Relaxed crystal structures

SrHfV2O8 (C2/m), relaxed in r2SCAN:
{"group": "C2/m", "cell": {"a": 8.734, "b": 5.732, "c": 7.344, "beta": 91.18}, "sites": [["Sr", "2a", 0, 0, 0], ["Hf", "2c", 0, 0, 0.5], ["V", "4i", 0.366, 0, 0.7265], ["O", "4i", 0.2308, 0, 0.5578], ["O", "4i", 0.2876, 0, 0.9282], ["O", "8j", 0.0249, 0.2449, 0.2929]]}

SrHf3O7 (Cm), relaxed in r2SCAN:
{"group": "Cm", "cell": {"a": 12.133, "b": 3.627, "c": 6.498, "beta": 100.11}, "sites": [["Sr", "2a", 0.25, 0, 0.75], ["Hf", "2a", -0.0106, 0, -0.04], ["Hf", "2a", 0.7226, 0, 0.2386], ["Hf", "2a", 0.4981, 0, 0.4915], ["O", "2a", 0.6795, 0, 0.5243], ["O", "2a", 0.4534, 0, 0.8061], ["O", "2a", 0.1603, 0, 0.0695], ["O", "2a", 0.0281, 0, 0.6211], ["O", "2a", 0.8338, 0, 1.0225], ["O", "2a", 0.5329, 0, 0.1912], ["O", "2a", 0.3293, 0, 0.3814]]}

SrHfO3 (Cmcm), relaxed in r2SCAN:
{"group": "Cmcm", "cell": {"a": 3.206, "b": 10.812, "c": 7.778}, "sites": [["Sr", "4c", 0, 0.26, 0.25], ["Hf", "4a", 0, 0, 0], ["O", "4c", 0, 0.9341, 0.25], ["O", "8f", 0, 0.6235, 0.4487]]}

SrHfO3 (Imma), relaxed in r2SCAN:
{"group": "Imma", "cell": {"a": 5.791, "b": 8.135, "c": 5.809}, "sites": [["Sr", "4e", 0, 0.25, 0.5089], ["Hf", "4a", 0, 0, 0], ["O", "4e", 0, 0.25, 0.0767], ["O", "8g", 0.25, -0.0417, 0.25]]}
